Relaxed point defects in NbS2Br2 (C2/m)

Each is one defect in a periodic cell, named by the atoms that it adds and removes. Nearby atoms may have rearranged, and its site needn't be the most stable one. Unless it was free, the lattice is the bulk crystal's, which may come from another functional.

One interstitial H atom (Br20HNb10S20, charge +1), loosely relaxed in r2SCAN+rVV10:
51
Lattice="-9.0381 0 6.4108 0 11.3572 0 -7.4444 5.6786 -6.5642" pbc="T T T"
Nb -7.45 15.555 -6.55
Nb -7.487 7.038 -6.524
Br -9.563 7.955 -5.044
Br -6.241 13.64 -4.986
Br -6.234 9.114 -4.821
S -7.332 5.597 -4.483
H -5.426 8.809 -3.382
S -6.878 11.396 -2.152
S -3.435 5.599 -2.142
S -10.109 5.67 -2.145
S -13.404 11.323 -2.138
Br -4.548 9.055 -1.793
Br -7.826 7.984 -1.662
Br -11.111 9.038 -1.658
Br -11.109 13.672 -1.686
Br -4.505 13.632 -1.636
Br -7.809 14.73 -1.641
Br -14.396 7.97 -1.545
S -5.107 5.635 -1.024
S -11.738 5.668 -0.973
S -8.49 11.38 -0.959
S -15.007 11.346 -0.931
S -1.832 11.296 -0.914
Nb -9.895 4.24 -0.102
Nb -3.307 4.2 -0.074
Nb -3.275 7.047 -0.107
Nb -9.896 7.1 -0.104
Nb -13.123 9.942 -0.084
Nb -6.658 9.93 -0.126
Nb -13.159 12.796 -0.115
Nb -6.625 12.794 -0.096
S -4.779 11.343 0.716
S -11.288 11.392 0.74
S -14.691 5.645 0.819
S -1.479 5.634 0.84
S -8.057 5.674 0.773
Br -5.395 7.97 1.351
Br -8.687 9.046 1.446
Br -11.986 14.735 1.431
Br -8.676 2.317 1.475
Br -5.404 3.358 1.451
Br -11.97 8.002 1.455
Br -2.137 8.994 1.477
S -9.69 5.673 1.939
S -6.381 11.323 1.924
S -12.891 11.403 1.945
S -3.148 5.656 1.959
S -9.195 11.329 4.388
Br -10.223 7.951 4.827
Br -10.217 3.306 4.87
Br -6.943 9.031 4.904

One interstitial H atom (Br20HNb10S20, charge -1), loosely relaxed in r2SCAN+rVV10:
51
Lattice="-9.0381 0 6.4108 0 11.3572 0 -7.4444 5.6786 -6.5642" pbc="T T T"
Nb -7.446 7.076 -6.555
Nb -7.448 15.585 -6.553
Br -6.309 8.926 -4.961
Br -6.299 13.743 -4.96
S -7.299 5.655 -4.511
S -6.652 11.328 -2.227
S -10.124 5.652 -2.106
S -3.455 5.651 -2.071
S -13.295 11.329 -2.037
Br -7.788 7.938 -1.663
Br -7.791 14.72 -1.664
Br -4.454 2.325 -1.63
Br -14.366 7.971 -1.607
Br -11.109 8.948 -1.62
Br -4.462 8.971 -1.632
Br -11.105 13.711 -1.62
Br -14.37 14.684 -1.608
S -8.353 11.33 -1.124
S -5.112 5.649 -0.94
S -11.726 5.653 -0.896
S -14.984 11.329 -0.94
S -1.82 11.329 -0.948
H -10.355 11.331 -0.364
Nb -6.564 9.9 -0.158
Nb -6.562 12.762 -0.16
Nb -9.875 4.221 -0.07
Nb -9.875 7.087 -0.071
Nb -3.29 4.222 -0.029
Nb -3.29 7.084 -0.031
Nb -13.167 9.946 0.043
Nb -13.165 12.714 0.042
S -11.168 11.33 0.707
S -4.731 11.332 0.724
S -14.671 5.654 0.782
S -8.009 5.655 0.757
S -1.475 5.656 0.913
Br -8.648 9.061 1.408
Br -8.646 13.608 1.406
Br -2.141 2.261 1.515
Br -5.405 3.335 1.462
Br -11.926 3.362 1.525
Br -11.921 7.951 1.529
Br -5.401 7.976 1.462
Br -2.145 9.05 1.516
S -6.369 11.333 1.883
S -9.607 5.655 1.971
S -3.15 5.653 2.023
S -13.377 11.332 2.043
S -9.182 11.328 4.36
Br -10.207 3.368 4.879
Br -10.203 7.93 4.879

One interstitial H atom (Br20HNb10S20, atomic moments summing to 0.8 μB), loosely relaxed in r2SCAN+rVV10:
51
Lattice="-9.0381 0 6.4108 0 11.3572 0 -7.4444 5.6786 -6.5642" pbc="T T T"
Br -9.57 7.947 -5.043
Br -6.291 8.933 -4.959
Br -6.288 13.737 -4.959
Br -9.575 14.724 -5.044
S -7.298 5.655 -4.509
S -6.663 11.33 -2.189
S -10.097 5.65 -2.113
S -3.449 5.651 -2.068
S -13.273 11.328 -2
Br -4.451 2.312 -1.612
Br -7.779 7.944 -1.643
Br -14.356 7.972 -1.605
Br -11.114 8.939 -1.634
Br -4.457 8.987 -1.612
Br -11.11 13.717 -1.633
Br -14.36 14.687 -1.606
Br -7.783 14.712 -1.645
S -8.342 11.329 -1.081
S -11.706 5.652 -0.915
S -5.106 5.651 -0.936
S -14.976 11.333 -0.928
S -1.825 11.331 -0.949
H -10.472 11.326 -0.528
Nb -9.855 4.223 -0.075
Nb -9.853 7.08 -0.076
Nb -6.554 9.9 -0.121
Nb -6.553 12.762 -0.123
Nb -0.014 1.397 0.01
Nb -3.284 4.224 -0.024
Nb -3.282 7.083 -0.026
Nb -13.164 9.853 0.027
Nb -0.016 9.91 0.013
Nb -13.162 12.808 0.025
S -11.201 11.328 0.628
S -14.674 5.654 0.778
S -8.005 5.652 0.784
S -4.724 11.333 0.766
S -1.462 5.655 0.904
Br -8.664 9.058 1.427
Br -8.662 13.608 1.424
Br -5.398 3.343 1.48
Br -11.953 3.365 1.5
Br -11.948 7.945 1.501
Br -5.393 7.968 1.479
S -6.365 11.333 1.922
S -9.623 5.653 1.973
S -3.128 5.655 2.025
S -13.434 11.335 1.957
S -9.183 11.331 4.363
Br -10.199 3.363 4.874
Br -10.197 7.938 4.872
